Relaxed surfaces of Mn5FeCo6 (Cmmm)

Miller indices refer to the conventional cell with roughly a = 4.0 Å, b = 12.1 Å, c = 5.7 Å. A slab's termination, or an adsorbate's site, needn't be the most stable one. Unless it was free, the lattice is the bulk crystal's, which may come from another functional.

A (150) slab (30 Co, 5 Fe and 25 Mn atoms, net moment 149.6 μB), relaxed in r2SCAN with the first 24 atoms held:
60
Lattice="5.68 0 0 0 11.7148 0 0 0 24.2583" pbc="T T F"
Mn 0 5.513 10.23
Mn 2.84 5.509 10.224
Co 1.428 1.026 10.562
Co 4.252 1.026 10.562
Mn 0 8.268 10.918
Fe 2.84 8.268 10.918
Co 1.428 3.796 11.274
Co 4.252 3.796 11.274
Mn 0 11.024 11.605
Mn 2.84 11.028 11.612
Co 1.438 6.545 11.951
Co 4.242 6.545 11.951
Mn 0 2.067 12.297
Mn 2.84 2.063 12.291
Co 1.428 9.294 12.629
Co 4.252 9.294 12.629
Mn 0 4.822 12.985
Fe 2.84 4.822 12.985
Co 1.428 0.349 13.341
Co 4.252 0.349 13.341
Mn 0 7.577 13.672
Mn 2.84 7.581 13.679
Co 1.438 3.099 14.018
Co 4.242 3.099 14.018
Co 1.477 11.093 7.11
Co 4.203 11.093 7.11
Mn 0 6.228 7.457
Mn 2.84 6.217 7.45
Co 1.446 1.811 7.653
Co 4.234 1.811 7.653
Mn 0 9.011 8.078
Mn 2.84 8.997 8.055
Co 1.42 4.298 8.357
Co 4.261 4.298 8.357
Mn 0 0.049 8.863
Fe 2.84 0.049 8.904
Co 1.433 7.259 9.146
Co 4.247 7.259 9.146
Mn 0 2.734 9.578
Mn 2.84 2.74 9.58
Co 1.447 10.011 9.838
Co 4.233 10.011 9.838
Mn 2.84 10.342 14.344
Mn 0 10.34 14.376
Co 1.434 5.834 14.726
Co 4.246 5.834 14.726
Mn 0 1.387 15.012
Fe 2.84 1.392 14.989
Co 1.438 8.636 15.476
Co 4.242 8.636 15.476
Mn 0 4.099 15.8
Mn 2.84 4.103 15.82
Co 1.461 11.458 16.178
Co 4.219 11.458 16.178
Mn 0 6.861 16.459
Mn 2.84 6.858 16.485
Co 1.463 2.056 16.791
Co 4.217 2.056 16.791
Fe 2.84 9.66 17.01
Mn 0 9.649 17.193
